Relaxed surfaces of Hf3Ni4Si4 (Immm)

Miller indices refer to the conventional cell with roughly a = 12.7 Å, b = 6.2 Å, c = 3.9 Å. A slab's termination, or an adsorbate's site, needn't be the most stable one. Unless it was free, the lattice is the bulk crystal's, which may come from another functional.

A (121) slab (15 Hf, 20 Ni and 20 Si atoms), relaxed in r2SCAN:
55
Lattice="7.2902 0 0 -2.5317 8.72 0 0 0 25.9103" pbc="T T F"
Ni -0.465 3.512 7.713
Si 0.062 5.675 7.706
Si 3.779 6.814 7.777
Hf 5.825 0.677 8.019
Ni 1.576 7.349 8.063
Si 1.054 1.958 8.209
Ni 3.258 1.365 8.389
Hf 2.392 4.494 8.36
Hf -1.165 7.976 8.519
Si 4.721 3.093 8.597
Ni 5.292 5.366 8.714
Ni 0.427 6.203 9.966
Si 1.098 8.461 9.997
Si -0.008 0.828 10.292
Hf -0.372 3.561 10.252
Ni 5.076 1.534 10.402
Hf 3.399 7.177 10.54
Ni 4.251 4.121 10.708
Hf 2.376 2.079 10.824
Si 2.034 4.829 10.903
Si -1.598 5.916 11.043
Ni -0.921 8.16 11.205
Ni 3.95 0.284 12.275
Si 4.592 2.53 12.442
Si 0.973 3.604 12.717
Hf 0.618 6.369 12.663
Ni -1.24 4.325 12.773
Hf 6.921 1.264 12.955
Ni 5.26 6.923 13.137
Hf 3.401 4.879 13.248
Si 3.046 7.644 13.193
Si -0.573 8.718 13.468
Ni 2.601 2.244 13.636
Ni 4.94 3.088 14.705
Si 5.618 5.332 14.867
Si 1.985 6.419 15.008
Hf 4.175 0.449 15.086
Ni -0.231 7.127 15.203
Hf 0.62 4.071 15.371
Ni 1.475 0.994 15.508
Si 6.559 1.7 15.618
Hf 4.391 7.687 15.658
Si 2.921 2.787 15.914
Ni 3.592 5.045 15.945
Ni -1.272 5.882 17.196
Si -0.701 8.155 17.314
Hf 5.185 3.272 17.392
Ni 3.293 1.163 17.522
Hf 1.627 6.754 17.551
Si 5.498 0.57 17.701
Ni 2.443 3.899 17.847
Hf 0.726 1.851 17.892
Si 0.24 4.434 18.133
Si 3.958 5.573 18.205
Ni 4.484 7.736 18.197

A (100) slab (6 Hf, 8 Ni and 8 Si atoms), relaxed in r2SCAN with the first 8 atoms held:
22
Lattice="3.8277 0 0 0 6.3307 0 0 0 25.976" pbc="T T F"
Hf 1.914 3.165 10.606
Hf 1.914 0 12.194
Si 0 1.934 12.194
Si 0 4.396 12.194
Hf 1.914 3.165 13.782
Ni 0 1.261 14.41
Ni 0 5.07 14.41
Si 1.914 0 14.885
Hf 0 0 7.612
Ni 1.914 1.866 8.243
Ni 1.914 4.465 8.243
Si 0 3.165 8.407
Si 1.914 0 9.54
Ni 0 1.269 9.975
Ni 0 5.062 9.975
Si 0 3.165 15.725
Ni 1.914 1.904 16.249
Ni 1.914 4.427 16.249
Hf 0 0 17
Hf 0 3.165 18.372
Si 1.914 1.248 18.527
Si 1.914 5.083 18.527

A (510) slab (15 Hf, 20 Ni and 20 Si atoms), relaxed in r2SCAN:
55
Lattice="3.8277 0 0 1.9138 17.0279 0 0 0 25.8248" pbc="T T F"
Si 3.828 12.25 7.562
Ni 3.828 6.175 7.723
Hf 3.828 0.918 8.01
Si 3.828 3.89 8.006
Si 1.914 7.347 8.236
Ni 1.914 2.631 8.314
Hf 1.914 13.948 8.365
Hf 1.914 10.593 8.515
Ni 3.828 8.566 8.562
Si 3.828 15.962 8.729
Ni 1.914 4.986 8.879
Si 1.914 1.082 9.913
Ni 3.828 12.122 9.925
Hf 3.828 6.531 10.216
Ni 1.914 8.488 10.404
Si 3.828 9.875 10.407
Hf 3.828 2.913 10.607
Ni 3.828 14.489 10.654
Hf 1.914 16.374 10.831
Si 1.914 13.123 10.856
Si 1.914 4.754 11.187
Ni 1.914 10.827 11.339
Ni 1.914 0.943 12.174
Si 1.914 7.026 12.181
Hf 3.828 12.4 12.675
Si 3.828 15.698 12.712
Ni 1.914 14.356 12.838
Hf 3.828 8.826 12.912
Ni 1.914 3.297 12.986
Si 3.828 1.955 13.113
Hf 3.828 5.253 13.15
Si 1.914 10.626 13.644
Ni 1.914 16.71 13.65
Ni 1.914 6.826 14.486
Si 1.914 12.898 14.638
Hf 1.914 1.279 14.993
Si 1.914 4.529 14.969
Ni 3.828 3.163 15.171
Hf 3.828 14.74 15.218
Si 3.828 7.777 15.417
Ni 1.914 9.165 15.421
Hf 3.828 11.121 15.608
Ni 3.828 5.53 15.9
Si 1.914 16.57 15.912
Ni 1.914 12.666 16.945
Si 3.828 1.69 17.096
Hf 1.914 7.06 17.309
Ni 3.828 9.086 17.262
Hf 1.914 3.704 17.46
Ni 1.914 15.021 17.511
Si 1.914 10.305 17.589
Si 3.828 13.763 17.819
Hf 3.828 16.734 17.815
Ni 3.828 11.477 18.101
Si 3.828 5.402 18.263

A (110) slab (6 Hf, 8 Ni and 8 Si atoms), relaxed in r2SCAN:
22
Lattice="3.8277 0 0 1.9138 7.0345 0 0 0 24.899" pbc="T T F"
Hf 1.914 5.644 7.624
Si 1.914 0.437 7.709
Ni 1.914 2.661 7.835
Si 3.828 3.857 8.302
Hf 3.828 1.383 9.463
Ni 3.828 5.873 9.516
Ni 1.914 4.032 9.803
Si 1.914 6.077 10.858
Si 1.914 2.299 11.336
Ni 1.914 0.026 11.733
Hf 3.828 4.262 11.734
Hf 3.828 1.435 13.165
Ni 1.914 5.671 13.166
Si 1.914 3.398 13.563
Si 3.828 6.655 14.041
Ni 1.914 1.666 15.096
Hf 3.828 4.314 15.436
Ni 1.914 6.859 15.383
Si 3.828 1.841 16.597
Ni 1.914 3.036 17.065
Si 1.914 5.261 17.19
Hf 1.914 0.053 17.275
